Relaxed structures: amorphous SiO2/HfO2 with an oxide layer of 50% Li and 50% Pr

Each slab has the added oxide between SiO2 below and HfO2 above. Learned potentials melted, quenched and relaxed it. DFT then relaxed only its middle, for up to 12 steps.

A slab (Hf24Li4O104Pr4Si24), relaxed in r2SCAN:
160
Lattice="10.5 0 0 0 10.5 0 0 0 28" pbc="T T F"
O 7.074 5.351 5.115
O 8.519 3.264 5.186
O 4.987 6.878 5.275
O 9.658 9.838 5.307
O 0.181 1.954 5.455
O 0.359 4.674 5.467
O 2.232 6.563 5.545
O 10.15 7.222 5.478
O 5.812 2.971 5.553
O 3.707 4.437 5.59
O 7.643 7.976 5.556
Si 7.146 3.866 5.784
Si 6.57 6.749 5.766
Si 9.993 3.36 5.878
Si 3.713 6.039 5.938
Si 0.732 6.16 6.047
Si 9.18 8.419 5.983
Si 0.029 0.477 6.106
O 3.584 1.677 6.198
Si 4.358 3.107 6.287
O 1.559 10.446 6.315
Si 2.772 0.63 7.157
O 7.267 3.893 7.408
O 6.54 6.491 7.354
O 9.819 3.483 7.489
O 3.912 6.239 7.542
O 9.779 0.637 7.551
O 9.44 8.628 7.602
O 0.684 6.24 7.677
O 3.672 9.899 7.758
O 4.418 3.445 7.858
O 2.139 1.494 8.385
Si 8.556 4.02 8.363
Si 5.299 6.483 8.366
Si 9.726 9.904 8.627
O 8.817 5.601 8.686
O 5.295 8.029 8.874
Si 10.323 6.126 9.05
Si 4.362 9.325 9.122
O 0.73 9.978 9.293
Si 4.594 3.866 9.387
O 5.37 5.304 9.453
Si 1.211 1.011 9.704
O 5.181 0.045 9.795
O 8.361 3.385 9.798
O 8.735 9.607 9.853
O 3.133 4.056 10.049
O 0.703 5.11 9.993
O 10.147 7.427 9.987
O 10.214 1.665 10.08
O 5.377 2.731 10.223
O 3.303 8.739 10.217
O 7.439 1.154 10.462
Si 5.831 1.212 10.7
Si 8.754 2.095 10.673
Si 2.078 4.989 10.822
Si 9.019 8.296 10.796
O 7.632 7.47 10.89
O 2.039 0.987 11.054
O 2.744 6.401 11.217
Li 1.909 9.657 11.428
Si 3.59 7.757 11.53
O 6.678 5.122 11.767
O 5.15 7.375 11.756
Si 6.635 6.699 11.905
O 1.757 4.155 12.206
O 9.609 8.67 12.243
O 5.466 1.187 12.272
O 8.736 2.422 12.261
Li 2.222 2.145 12.434
O 3.026 8.678 12.705
Pr 6.43 3.359 13.021
Li 4.399 10.193 13.246
O 7.188 7.044 13.424
Si 1.57 4.717 13.75
O 1.256 6.283 13.875
Pr 9.687 7.452 14.138
Li 2.316 7.888 14.246
Pr 9.721 1.94 14.3
O 1.617 1.454 14.368
O 0.265 3.951 14.382
O 5.349 5.091 14.506
O 2.863 4.18 14.568
O 7.815 3.27 14.855
O 4.084 0.418 15.015
Hf 6.17 6.952 15.148
O 4.671 8.198 15.152
O 0.721 8.742 15.234
Si 2.762 1.223 15.448
O 7.878 8.022 15.714
Hf 4.345 4.271 16.038
O 3.049 2.515 16.461
O 9.551 2.45 16.625
O 2.36 0.23 16.748
Pr 0.924 3.993 16.73
O 6.292 5.557 16.741
Hf 4.392 9.512 16.683
O 5.818 3.002 16.795
Hf 7.803 3.75 16.785
O 9.332 5.238 16.783
O 6.179 0.145 16.882
O 2.9 5.408 16.9
O 9.518 10.222 16.971
Hf 0.911 9.249 17.105
Hf 7.657 9.278 17.329
O 5.77 8.181 17.517
O 2.883 8.325 17.526
O 0.511 7.535 17.98
Hf 9.606 1.285 18.385
Hf 5.932 1.58 18.413
O 0.898 2.427 18.449
O 7.81 2.461 18.405
Hf 2.687 1.48 18.544
Hf 9.522 6.287 18.488
Hf 6.236 6.514 18.529
Hf 2.519 6.567 18.451
O 8.066 7.693 18.524
O 4.298 0.031 18.725
O 4.258 2.607 18.868
O 7.778 5.153 18.942
O 0.876 5.258 18.9
O 0.826 10.426 18.921
O 4.375 5.793 18.957
O 7.864 10.496 18.978
O 2.587 1.186 20.586
O 6.092 1.182 20.586
O 9.59 1.185 20.589
O 2.587 6.436 20.588
O 6.092 6.433 20.583
O 9.593 6.434 20.583
O 2.591 3.907 20.783
O 6.091 3.905 20.776
O 9.591 3.906 20.785
O 2.59 9.158 20.785
O 6.091 9.155 20.779
O 9.59 9.157 20.78
Hf 0.841 5.022 21.072
Hf 4.341 5.021 21.067
Hf 7.841 5.02 21.066
Hf 0.839 10.272 21.072
Hf 4.341 10.27 21.069
Hf 7.841 10.272 21.07
Hf 2.59 2.434 22.172
Hf 6.09 2.435 22.169
Hf 9.59 2.434 22.176
Hf 2.589 7.685 22.173
Hf 6.091 7.683 22.169
Hf 9.59 7.683 22.169
O 0.84 1.14 22.547
O 4.34 1.138 22.541
O 7.841 1.139 22.546
O 0.838 6.389 22.546
O 4.342 6.387 22.542
O 7.842 6.389 22.539
O 0.841 3.582 22.599
O 4.341 3.58 22.594
O 7.837 3.582 22.596
O 0.837 8.832 22.597
O 4.341 8.829 22.596
O 7.839 8.831 22.596

A slab (Hf24Li4O104Pr4Si24), relaxed in r2SCAN:
160
Lattice="10.5 0 0 0 10.5 0 0 0 28" pbc="T T F"
O 1.726 0.815 5.045
O 8.563 4.352 5.099
O 4.494 1.259 5.244
O 8.873 7.211 5.178
O 9.904 9.843 5.166
O 7.326 1.817 5.369
O 9.898 2.016 5.403
O 2.766 3.223 5.426
Si 0.227 0.651 5.707
Si 2.967 1.622 5.737
O 5.592 3.574 5.65
O 6.58 5.995 5.707
Si 8.563 2.838 5.785
Si 8.208 5.837 5.755
Si 5.797 2.002 5.912
O 1.761 5.754 5.931
Si 9.53 8.482 5.994
Si 2.728 4.519 6.38
Si 5.654 4.928 6.516
O 0.451 7.987 6.548
O 4.114 5.325 6.641
Si 1.43 6.865 7.082
O 8.553 8.902 7.207
O 0.432 0.506 7.323
O 2.876 1.287 7.332
O 8.64 5.703 7.326
O 8.455 3.114 7.398
O 5.712 1.647 7.483
O 2.737 7.598 7.712
O 2.188 3.916 7.795
Li 5.082 0.061 8.049
O 6.353 4.644 7.962
Si 7.969 4.474 8.172
Si 1.719 0.686 8.307
O 0.811 6.047 8.334
Li 7.138 1.316 8.499
O 6.681 10.021 8.625
Si 8.082 9.222 8.705
Si 1.914 4.95 9.016
O 2.235 9.933 9.123
Si 3.27 7.389 9.264
O 3.283 5.775 9.41
O 8.102 7.682 9.445
O 1.26 1.753 9.454
O 4.778 7.936 9.623
O 8.153 4.346 9.71
O 8.914 10.084 9.834
Li 5.827 6.154 9.953
O 1.632 4.17 10.374
O 2.284 7.933 10.483
Si 2.408 9.572 10.721
Si 1.055 2.68 10.771
O 10.01 3.117 10.99
Si 8.335 7.096 10.969
O 3.952 9.974 11.024
Si 8.964 4.326 11.115
Si 5.125 8.83 11.087
O 9.515 5.91 11.162
O 6.583 9.516 11.171
Si 8.178 9.816 11.297
O 6.96 6.434 11.448
O 8.862 8.4 11.836
O 1.353 10.135 11.759
Li 0.768 6.807 12.015
O 8.382 0.633 12.149
O 1.677 2.046 12.101
O 7.91 3.918 12.211
O 4.875 7.836 12.266
Si 1.186 0.678 13.099
Hf 6.03 6.606 13.457
O 10.3 1.532 13.572
Si 8.723 1.015 13.698
O 0.901 6.842 13.79
Si 7.882 3.938 13.859
O 0.649 9.742 14.084
O 7.901 2.323 14.243
O 6.466 4.649 14.18
O 2.327 0.84 14.333
O 4.31 6.283 14.322
O 9.181 4.658 14.409
O 7.404 7.514 14.365
O 8.474 10.344 14.699
Pr 9.588 7.979 14.918
Hf 2.402 6.572 15.029
Pr 0.533 3.384 15.185
O 2.401 4.597 15.169
O 2.811 8.674 15.249
Si 1.856 9.957 15.18
Pr 4.677 4.481 15.997
O 1.253 6.998 16.747
O 1.443 10.233 16.747
Pr 7.98 1.063 16.898
O 4.304 2.39 16.917
O 9.437 3.245 16.923
O 3.869 6.622 16.93
O 6.726 3.251 17.012
O 9.181 6.462 17.009
O 9.378 9.367 16.967
O 1.463 2.618 17.123
O 6.632 6.319 17.243
O 6.696 9.61 17.215
O 3.923 10 17.3
Hf 2.89 8.246 17.506
Hf 8.048 4.731 17.57
Hf 2.897 1.231 17.674
Hf 7.936 8.044 17.717
O 4.404 4.568 18.437
O 9.563 1.119 18.581
Hf 0.228 6.383 18.623
Hf 5.465 2.84 18.69
Hf 0.187 2.971 18.655
Hf 5.235 6.352 18.73
Hf 0.039 9.87 18.655
Hf 5.398 9.932 18.745
O 6.748 1.14 19.021
O 9.462 4.732 18.963
O 4.228 8.134 18.996
O 1.51 8.237 19.04
O 1.412 4.734 19.093
O 9.444 8.092 19.1
O 1.499 1.051 19.18
O 4.221 1.216 19.178
O 6.811 4.619 19.212
O 6.697 8.105 19.253
O 0.344 2.897 20.81
O 5.594 2.897 20.816
O 0.342 6.398 20.811
O 5.592 6.4 20.816
O 0.342 9.897 20.811
O 5.591 9.898 20.817
O 2.873 2.898 21.01
O 8.121 2.899 21.013
O 2.871 6.398 21.01
O 8.119 6.401 21.014
O 2.87 9.898 21.011
O 8.119 9.899 21.014
Hf 1.759 1.148 21.294
Hf 7.008 1.149 21.302
Hf 1.76 4.646 21.295
Hf 7.01 4.649 21.3
Hf 1.758 8.148 21.295
Hf 7.006 8.149 21.303
Hf 4.345 2.897 22.4
Hf 9.597 2.898 22.398
Hf 4.343 6.397 22.401
Hf 9.595 6.398 22.398
Hf 4.342 9.898 22.401
Hf 9.595 9.898 22.398
O 0.39 1.149 22.766
O 3.197 1.149 22.823
O 5.639 1.147 22.773
O 8.45 1.149 22.826
O 0.391 4.646 22.766
O 3.199 4.648 22.824
O 5.639 4.647 22.77
O 8.451 4.651 22.826
O 0.39 8.148 22.769
O 3.197 8.148 22.822
O 5.638 8.148 22.776
O 8.45 8.15 22.827

A slab (Hf24Li4O104Pr4Si24), relaxed in r2SCAN:
160
Lattice="10.5 0 0 0 10.5 0 0 0 28" pbc="T T F"
O 9.453 1.031 5.023
O 2.692 1.472 5.036
O 0.976 9.902 5.015
O 9.105 8.671 5.222
O 3.424 9.337 5.208
O 3.265 4.152 5.258
O 4.354 6.725 5.281
O 8.498 3.562 5.405
Si 9.963 10.041 5.535
Si 2.359 10.477 5.63
O 0.69 3.065 5.653
O 5.934 4.643 5.693
O 8.193 6.123 5.749
Si 9.647 2.476 5.818
Si 2.338 2.895 5.786
Si 4.397 5.188 5.896
Si 4.208 8.184 6.028
Si 7.524 4.675 6.133
O 5.645 8.907 6.307
Si 8.807 7.499 6.355
O 10.143 7.243 7.218
O 9.979 10.101 7.157
O 2.252 0.192 7.262
O 2.799 2.696 7.342
O 9.347 2.107 7.381
O 3.351 7.867 7.381
O 7.481 0.161 7.509
O 3.961 5.355 7.464
O 7.769 8.031 7.462
Si 6.704 9.219 7.492
O 7.533 4.379 7.72
Si 9.003 0.622 7.938
Si 2.952 1.328 8.207
Si 3.072 6.487 8.217
O 1.5 6.109 8.35
O 4.458 0.77 8.471
Si 0.365 7.243 8.631
Li 4.058 9.545 8.717
O 5.807 8.66 8.864
O 1.244 8.533 9.088
Si 7.135 4.641 9.279
O 6.293 6.03 9.285
O 9.212 0.601 9.517
O 2.069 1.708 9.57
O 3.828 6.787 9.64
O 6.26 3.365 9.843
O 9.808 6.928 9.757
Si 5.46 7.308 9.806
O 8.404 4.806 10.264
O 3.128 9.771 10.43
Si 1.677 8.967 10.596
Si 9.906 0.571 10.958
Si 9.287 6.006 11.001
O 5.075 1.164 11.085
Si 1.792 2.223 11.063
O 0.55 9.991 11.096
Si 5.844 2.604 11.208
O 5.512 7.631 11.344
O 0.162 1.977 11.373
Si 3.828 0.246 11.548
O 2.064 3.685 11.56
O 0.05 5.343 11.741
O 1.812 7.822 11.655
O 8.413 6.941 11.942
O 8.729 0.208 11.999
Pr 2.715 5.867 12.014
O 2.67 1.268 12.102
O 7.153 2.279 12.104
O 4.911 3.637 12.076
O 4.261 9.781 12.771
Pr 7.055 8.425 12.865
Si 7.929 1.226 13.045
Pr 0.063 3.795 13.401
Si 5.005 3.978 13.681
O 9.081 1.975 13.904
O 7.173 0.166 13.964
O 3.998 5.222 13.951
O 6.494 4.31 14.107
Si 3.551 9.371 14.216
O 1.424 5.759 14.303
O 3.499 7.796 14.363
O 2.112 10.164 14.37
O 9.189 5.299 14.474
O 4.43 2.719 14.568
O 9.727 8.599 14.59
O 6.598 7.232 14.674
Hf 3.035 1.359 15.024
Hf 10.28 6.873 15.196
Pr 9.785 0.219 15.341
O 1.187 2.251 15.293
Hf 7.403 5.643 15.324
O 4.425 10.284 15.255
Hf 2.975 6.25 15.54
Li 6.36 10.374 15.674
Li 4.989 3.449 16.398
O 1.334 7.123 16.47
O 8.857 6.681 16.629
O 7.921 0.391 16.742
O 3.313 4.593 16.716
O 6.629 4.477 16.795
O 3.019 1.385 16.985
O 3.606 7.575 17.333
Hf 1.14 2.508 17.378
O 6.604 7.758 17.64
O 10.321 1.083 17.712
O 0.331 4.137 17.715
O 10.335 8.373 18.247
Hf 1.712 7.868 18.332
Hf 8.46 7.655 18.404
Hf 8.503 0.802 18.525
O 4.922 2.971 18.502
O 5.138 9.929 18.629
Hf 3.819 0.789 18.747
Hf 6.567 4.278 18.683
Hf 3.437 4.47 18.685
Hf 5.021 7.879 18.652
O 5.055 5.699 18.95
O 2.37 2.629 19.142
O 7.678 2.572 19.138
O 2.482 9.66 19.1
Li 9.978 4.613 19.234
O 7.871 5.874 19.218
O 2.19 6.086 19.21
O 7.92 9.53 19.223
O 3.763 0.821 20.83
O 9.013 0.821 20.831
O 3.762 4.315 20.828
O 9.012 4.317 20.832
O 3.761 7.82 20.825
O 9.01 7.819 20.83
O 1.235 0.824 21.026
O 6.484 0.816 21.019
O 1.233 4.319 21.023
O 6.484 4.313 21.024
O 1.233 7.82 21.026
O 6.483 7.815 21.022
Hf 2.352 2.572 21.314
Hf 7.602 2.565 21.312
Hf 2.347 6.069 21.309
Hf 7.598 6.065 21.313
Hf 2.349 9.571 21.312
Hf 7.6 9.566 21.312
Hf 5.017 0.815 22.413
Hf 10.265 0.82 22.417
Hf 5.013 4.313 22.413
Hf 10.265 4.318 22.416
Hf 5.011 7.814 22.41
Hf 10.262 7.818 22.416
O 0.913 2.571 22.842
O 3.721 2.569 22.789
O 6.163 2.562 22.838
O 8.971 2.569 22.789
O 0.909 6.068 22.838
O 3.717 6.07 22.781
O 6.158 6.063 22.837
O 8.967 6.072 22.788
O 0.91 9.57 22.837
O 3.719 9.566 22.785
O 6.161 9.565 22.834
O 8.968 9.569 22.788

A slab (Hf24Li4O104Pr4Si24), relaxed in r2SCAN:
160
Lattice="10.5 0 0 0 10.5 0 0 0 28" pbc="T T F"
O 9.097 1.572 5.115
O 8.231 4.339 5.203
O 7.171 6.848 5.205
O 8.261 9.441 5.26
O 0.413 10.182 5.504
Si 9.341 0.075 5.766
Si 8.939 3.014 5.906
O 5.529 4.785 5.875
Si 7.1 5.345 5.885
Si 7.196 8.347 5.892
O 5.653 8.899 5.91
O 3.192 10.084 5.856
O 5.599 0.946 6.089
O 2.897 3.779 6.328
O 10.487 3.394 6.417
Si 4.717 10.113 6.476
Si 1.708 10.411 6.487
O 1.726 1.472 6.926
O 7.702 2.66 6.93
Si 4.393 4.19 6.933
Si 1.526 3.075 6.991
Si 6.295 1.896 7.227
O 9.164 0.213 7.383
O 7.541 5.536 7.445
O 7.702 8.119 7.422
O 5.116 2.912 7.629
O 1.435 9.415 7.744
O 4.487 10.1 8.085
O 4.138 5.215 8.166
O 6.744 0.899 8.419
Si 7.386 6.855 8.388
O 1.603 3.578 8.524
Si 8.28 0.438 8.704
O 5.848 6.997 8.887
O 3.543 7.731 9.143
Si 4.422 6.371 9.201
Si 4.173 9.232 9.412
Si 1.36 9.708 9.351
O 8.914 1.675 9.547
O 0.78 0.692 9.726
O 8.269 6.686 9.734
O 8.044 9.708 9.727
O 2.867 9.961 10.065
Si 1.609 3.896 10.152
O 0.658 8.663 10.296
Li 0.38 6.854 10.366
O 5.434 9.223 10.374
Si 10.193 1.612 10.5
O 1.319 5.371 10.563
O 4.52 5.566 10.561
O 0.278 3.08 10.743
Si 6.915 9.636 10.94
O 2.822 3.223 11.102
Si 7.951 6.816 11.336
O 7.466 8.295 11.739
O 6.759 0.414 11.838
O 6.875 5.72 11.938
O 9.996 0.935 11.967
Si 5.177 5.718 12.015
O 9.424 6.45 11.974
Pr 1.528 9.968 12.327
Li 0.203 4.323 12.364
Si 3.335 3.505 12.646
O 4.804 4.274 12.685
O 4.639 7.045 12.653
O 2.215 4.514 13.291
O 0.666 8.124 13.297
Si 10.07 6.989 13.41
Si 9.8 1.536 13.587
O 3.536 2.188 13.552
O 9.437 3.106 13.572
O 3.33 10.043 13.739
Pr 6.002 1.246 13.849
O 8.547 0.604 14.107
O 0.835 1.086 14.078
O 0.131 5.63 14.134
O 8.735 7.409 14.221
Pr 7.671 4.926 14.536
Pr 4.249 8.027 14.619
Si 1.686 5.216 14.683
O 6.361 3.194 15.019
Hf 8.306 9.227 14.998
O 6.264 9.748 14.992
O 2.381 6.578 15.148
Hf 2.835 0.92 15.174
O 6.146 6.567 15.203
Li 1.104 8.161 15.449
O 10.098 9.554 15.615
O 1.655 4.051 15.792
O 4.643 1.154 16.046
O 2.387 9.469 16.246
O 7.62 8.624 16.839
O 1.874 1.456 16.884
O 9.89 1.48 16.945
O 7.358 4.797 16.886
O 4.704 4.856 16.873
O 4.853 8.289 16.904
O 7.07 1.328 17.01
Hf 5.88 3.093 17.058
Hf 5.908 10.112 17.142
O 10.255 5.171 17.247
Hf 5.851 6.487 17.192
Hf 0.638 10.263 17.208
Hf 0.634 3.094 17.261
O 0.059 7.933 17.352
Si 0.306 6.503 18.038
O 4.412 2.988 18.449
Hf 3.337 8.58 18.41
Hf 8.485 1.384 18.459
Hf 3.429 4.727 18.517
O 4.447 10.166 18.525
Hf 8.514 4.817 18.554
Hf 8.645 8.413 18.57
Li 3.464 1.349 18.733
O 9.608 3.14 18.718
O 1.774 6.418 18.703
O 4.292 6.625 18.659
O 9.633 10.14 18.652
O 1.788 3.467 18.801
O 7.144 6.641 18.814
O 7.091 3.164 18.858
O 1.766 9.802 18.887
O 7.122 10.032 18.903
O 9.621 6.571 19.161
O 2.984 1.347 20.567
O 8.236 1.354 20.574
O 8.236 4.844 20.574
O 2.986 4.85 20.569
O 2.986 8.348 20.572
O 8.235 8.349 20.573
O 0.457 1.348 20.763
O 5.708 1.35 20.763
O 0.459 4.85 20.765
O 5.708 4.848 20.767
O 0.457 8.349 20.766
O 5.709 8.348 20.768
Hf 1.573 3.099 21.049
Hf 6.826 3.099 21.059
Hf 1.574 6.6 21.055
Hf 6.823 6.598 21.057
Hf 1.573 10.099 21.053
Hf 6.823 10.1 21.054
Hf 4.237 1.347 22.153
Hf 9.489 1.348 22.157
Hf 4.236 4.846 22.155
Hf 9.489 4.848 22.158
Hf 4.238 8.347 22.156
Hf 9.488 8.348 22.157
O 2.943 3.099 22.522
O 8.194 3.102 22.537
O 2.943 6.599 22.53
O 8.194 6.6 22.53
O 2.943 10.103 22.528
O 8.193 10.102 22.528
O 0.137 3.097 22.578
O 5.384 3.096 22.581
O 0.135 6.598 22.581
O 5.384 6.597 22.581
O 0.135 10.099 22.581
O 5.384 10.098 22.578

A slab (Hf24Li4O104Pr4Si24), relaxed in r2SCAN:
160
Lattice="10.5 0 0 0 10.5 0 0 0 29" pbc="T T F"
O 8.393 4.509 5.449
O 8.244 7.063 5.438
O 7.973 9.884 5.523
O 0.347 5.81 5.66
O 7.394 2.097 5.791
O 5.726 4.216 5.923
O 3.001 4.612 5.952
Si 9.213 5.822 5.975
O 9.852 1.128 6.127
Si 7.237 3.66 6.227
Si 8.248 0.815 6.299
Si 8.273 8.459 6.28
O 0.649 3.451 6.37
Si 1.443 4.853 6.463
O 4.195 2.248 6.56
Si 4.308 3.884 6.647
O 9.821 8.393 6.717
Si 0.405 1.994 7.007
O 1.873 1.411 7.258
O 1.326 9.439 7.527
Si 3.43 1.327 7.647
O 9.158 5.789 7.602
O 7.431 8.527 7.695
O 7.485 3.846 7.84
O 3.8 10.243 7.752
O 7.784 0.582 7.853
O 1.698 5.361 7.994
Si 0.031 8.687 8.119
O 4.382 4.26 8.251
O 3.086 7.684 8.314
O 10.147 2.132 8.402
Si 2.68 9.255 8.374
Si 8.338 4.94 8.698
Si 7.905 9.722 8.734
Si 1.965 6.646 8.933
O 0.535 7.417 8.99
O 3.798 1.893 9.119
O 9.495 9.501 9.063
Si 4.55 3.276 9.528
O 7.54 6.051 9.539
O 9.494 4.266 9.644
Si 9.728 2.657 9.891
O 6.865 9.655 9.945
O 2.367 9.779 9.855
O 6.012 2.819 9.964
O 2.21 6.075 10.459
O 8.356 2.339 10.706
O 0.371 1.974 10.806
O 3.996 4.137 10.763
Si 7.267 6.208 11.139
O 6.162 7.416 11.243
Si 6.978 3.075 11.256
Li 0.62 7.59 11.328
Si 6.089 9.055 11.26
O 4.558 9.69 11.339
Si 2.917 9.927 11.376
Si 2.772 4.878 11.484
O 6.893 4.696 11.556
O 2.619 0.979 11.909
O 1.802 3.673 11.892
O 8.575 6.605 12.022
Si 1.366 2.106 12.086
O 2.023 8.81 12.121
O 6.98 9.623 12.453
O 6.547 2.417 12.619
Li 5.006 1.384 12.73
O 3.257 5.608 12.851
O 0.465 6.645 12.973
O 9.396 4.352 13.321
Si 9.499 5.976 13.265
O 0.651 1.903 13.505
Hf 2.284 7.58 13.774
O 4.097 8.127 13.821
Si 7.091 10.329 13.918
O 8.578 0.513 14.004
O 5.698 0.579 14.225
Hf 9.146 2.525 14.209
Li 5.985 3.369 14.233
Si 3.745 4.993 14.392
O 3.405 3.434 14.544
O 5.3 5.284 14.64
O 9.01 6.509 14.732
O 7.157 9.129 15.034
O 1.543 8.778 15.123
O 2.667 5.942 15.247
O 7.479 2.901 15.317
Pr 9.591 9.051 15.37
Pr 4.713 9.402 15.501
O 10.068 2.87 15.829
Li 9.971 4.855 15.847
Pr 1.87 2.369 15.999
Pr 7 6.046 16.18
O 0.37 0.207 16.608
O 3.171 0.431 16.666
O 8.285 0.458 16.959
O 1.123 4.421 16.971
O 3.228 7.848 17.058
O 8.366 7.895 17.069
O 5.809 8.01 17.103
Hf 7.067 2.27 17.177
O 6.063 4.085 17.164
O 5.808 0.52 17.291
Hf 1.943 6.207 17.254
Hf 1.926 9.441 17.272
O 0.561 7.723 17.356
O 8.976 5.365 17.576
Hf 7.23 9.426 17.823
O 3.468 2.727 18.035
Hf 9.84 0.741 18.304
O 8.665 2.553 18.325
Hf 4.286 0.937 18.532
Hf 10.193 3.937 18.509
O 3.328 5.833 18.627
Hf 9.44 7.138 18.618
Hf 4.755 4.233 18.66
Hf 4.603 7.722 18.709
O 3.511 9.565 18.823
O 0.734 2.233 18.863
O 0.97 10.025 18.927
O 8.946 9.457 18.987
O 5.818 2.373 19.067
O 0.616 5.777 19.081
O 5.805 6.032 19.076
O 6.107 9.168 19.438
O 8.141 6.725 20.148
O 10.401 7.736 20.409
O 9.87 3.761 20.556
O 4.654 4.123 20.694
O 7.285 0.741 20.803
O 9.992 0.846 20.831
O 7.182 4.188 20.813
O 4.721 7.593 20.818
Hf 0.579 9.653 20.768
O 4.671 0.743 20.854
O 1.9 4.216 21.037
Hf 1.23 6.212 21.02
Hf 6.161 2.47 21.189
Hf 6.267 6.003 21.22
Hf 0.829 2.414 21.297
O 1.972 0.557 21.361
Hf 6.068 9.682 21.532
O 1.993 8.16 21.567
Hf 8.843 7.424 21.891
O 6.867 7.951 22.021
Hf 8.754 4.116 22.215
O 10.146 5.849 22.227
Hf 3.448 4.219 22.339
O 9.582 9.324 22.33
Hf 8.622 0.803 22.368
Hf 3.547 0.939 22.5
Hf 3.688 7.565 22.476
O 4.794 2.54 22.73
O 7.515 2.555 22.698
O 4.873 5.831 22.739
O 7.716 5.79 22.717
O 9.99 2.473 22.849
O 2.418 5.974 22.781
O 2.317 2.549 22.902
O 4.249 9.52 22.925
O 7.005 10.36 23.107

A slab (Hf24Li4O104Pr4Si24), relaxed in r2SCAN:
160
Lattice="10.5 0 0 0 10.5 0 0 0 28" pbc="T T F"
O 4.413 2.258 5.027
O 3.94 5.146 5.078
O 2.058 3.404 5.216
O 4.41 7.723 5.332
O 5.436 10.142 5.419
O 2.868 0.084 5.488
O 1.858 6.798 5.487
O 9.622 7.086 5.536
Si 3.628 3.621 5.561
O 0.536 1.276 5.725
O 7.02 7.79 5.693
Si 4.308 0.776 5.776
Si 3.434 6.524 5.814
O 0.703 9.109 5.906
Si 5.616 8.594 5.983
Si 0.883 2.815 6.146
O 10.113 3.799 6.057
O 7.891 5.193 6.166
Si 0.564 7.515 6.163
Si 1.424 10.497 6.225
Si 8.194 6.815 6.287
Si 8.693 3.921 6.83
O 8.135 2.381 6.878
O 3.928 3.719 7.15
O 4.317 1.161 7.368
O 3.536 6.479 7.423
O 5.439 8.671 7.599
O 1.507 2.741 7.662
O 1.609 0.13 7.847
O 0.491 7.145 7.76
O 6.822 0.281 7.896
O 8.406 7.182 7.867
Si 4.563 2.6 8.105
Si 7.302 1.797 8.162
O 6.127 2.892 8.203
O 8.848 4.271 8.391
Si 1.221 1.483 8.649
Si 6.03 9.64 8.75
Si 9.74 7.282 8.806
O 10.167 1.547 8.945
Si 3.576 6.94 9.001
O 3.063 8.568 9.252
O 5.072 6.502 9.399
O 4.998 0.162 9.602
O 3.925 2.878 9.557
Li 6.176 4.566 9.603
O 7.803 1.832 9.704
O 9.555 8.637 9.685
O 9.993 6.037 9.843
O 6.829 8.824 9.821
O 2.071 0.892 9.957
Si 9.058 4.708 9.958
O 2.587 6.132 10.037
Si 2.387 9.731 10.213
Si 9.304 1.802 10.279
O 7.713 5.207 10.648
O 9.627 3.345 10.756
O 1.086 9.212 10.982
Si 4.243 3.266 11.118
Pr 6.363 7.064 11.133
Si 9.981 9.366 11.091
Si 4.726 0.257 11.164
O 9.536 0.481 11.203
O 5.643 3.941 11.315
O 3.411 9.867 11.512
Si 2.926 5.867 11.634
O 4.327 1.722 11.828
O 3.072 4.192 11.761
O 5.914 10.068 11.985
O 4.245 6.714 12.063
O 9.54 8.686 12.473
O 1.8 6.418 12.664
Li 6.685 4.308 12.765
Li 3.384 7.972 13.162
O 6.787 8.083 13.413
Si 5.925 9.438 13.482
Li 8.726 9.866 13.808
Pr 3.536 0.973 14.127
Pr 0.288 7.344 14.061
O 4.452 9.304 14.076
O 6.726 0.068 14.271
O 1.347 1.288 14.297
O 6.121 5.541 14.301
O 8.998 5.83 14.603
O 9.089 1.04 14.78
O 5.242 2.535 14.851
Hf 7.415 6.96 15.005
O 1.724 8.961 15.049
Si 0.066 1.572 15.188
O 7.739 3.474 15.176
O 8.944 8.549 15.349
Hf 7.121 1.627 15.379
O 0.024 3.116 15.635
Hf 5.757 4.325 15.804
Hf 9.233 4.478 16.25
O 6.522 8.015 16.532
O 3.844 0.323 16.562
O 0.302 0.62 16.621
O 0.108 5.905 16.637
O 7.33 5.53 16.708
O 4.241 5.159 16.801
Hf 2.087 9.617 16.809
O 7.389 0.213 16.912
Hf 9.203 9.507 17.049
O 6.211 2.648 17.266
O 3.525 8.281 17.357
Hf 5.33 9.376 17.416
O 0.562 8.621 17.642
O 9.021 2.794 17.875
Pr 3.799 2.116 18.219
O 1.754 3.055 18.183
Hf 3.914 6.484 18.309
O 8.749 8.047 18.279
Hf 0.377 1.788 18.43
Hf 7.177 6.743 18.395
Hf 0.132 6.765 18.377
Hf 7.472 1.601 18.465
O 1.969 0.397 18.741
O 5.62 0.361 18.841
O 2.026 5.992 18.838
O 5.546 7.998 18.799
O 9.11 0.34 18.855
O 8.995 5.585 18.881
O 5.596 5.455 18.958
O 0.295 1.532 20.518
O 3.796 1.53 20.516
O 7.297 1.53 20.516
O 0.295 6.783 20.526
O 3.795 6.781 20.52
O 7.3 6.779 20.523
O 0.298 4.257 20.718
O 3.796 4.256 20.717
O 7.299 4.254 20.716
O 0.298 9.505 20.715
O 3.798 9.504 20.713
O 7.302 9.503 20.715
Hf 2.048 0.119 21.001
Hf 5.55 0.117 21
Hf 9.049 0.119 21.002
Hf 2.047 5.371 21.009
Hf 5.549 5.368 21.007
Hf 9.048 5.371 21.01
Hf 0.297 2.783 22.104
Hf 3.797 2.781 22.102
Hf 7.298 2.781 22.102
Hf 0.298 8.035 22.108
Hf 3.798 8.034 22.104
Hf 7.3 8.033 22.106
O 2.05 1.488 22.472
O 5.548 1.489 22.47
O 9.045 1.487 22.475
O 2.046 3.929 22.532
O 5.548 3.929 22.53
O 9.048 3.928 22.532
O 2.053 6.739 22.48
O 5.545 6.74 22.475
O 9.046 6.738 22.484
O 2.047 9.181 22.528
O 5.55 9.181 22.527
O 9.05 9.18 22.531
